Relaxed crystal structures

Cs2AgAlCl6 (Fm-3m), relaxed in r2SCAN:
{"group": "Fm-3m", "cell": {"a": 10.231}, "sites": [["Cs", "8c", 0.25, 0.25, 0.25], ["Ag", "4a", 0, 0, 0], ["Al", "4b", 0.5, 0.5, 0.5], ["Cl", "24e", 0.2703, 0, 0]]}

Sr2AlTaO6 (Fm-3m), relaxed in HSEsol:
{"group": "Fm-3m", "cell": {"a": 7.723}, "sites": [["Sr", "8c", 0.25, 0.25, 0.25], ["Al", "4a", 0, 0, 0], ["Ta", "4b", 0.5, 0.5, 0.5], ["O", "24e", 0.2458, 0, 0]]}

ErAl3(BO3)4 (R32), relaxed in r2SCAN:
{"group": "R32", "cell": {"a": 9.264, "c": 7.197}, "sites": [["Er", "3a", 0, 0, 0], ["Al", "9d", 0.5557, 0, 0], ["B", "3b", 0, 0, 0.5], ["B", "9e", 0.4435, 0, 0.5], ["O", "9e", 0.5918, 0, 0.5], ["O", "9e", 0.8512, 0, 0.5], ["O", "18f", 0.0328, 0.216, 0.1867]]}
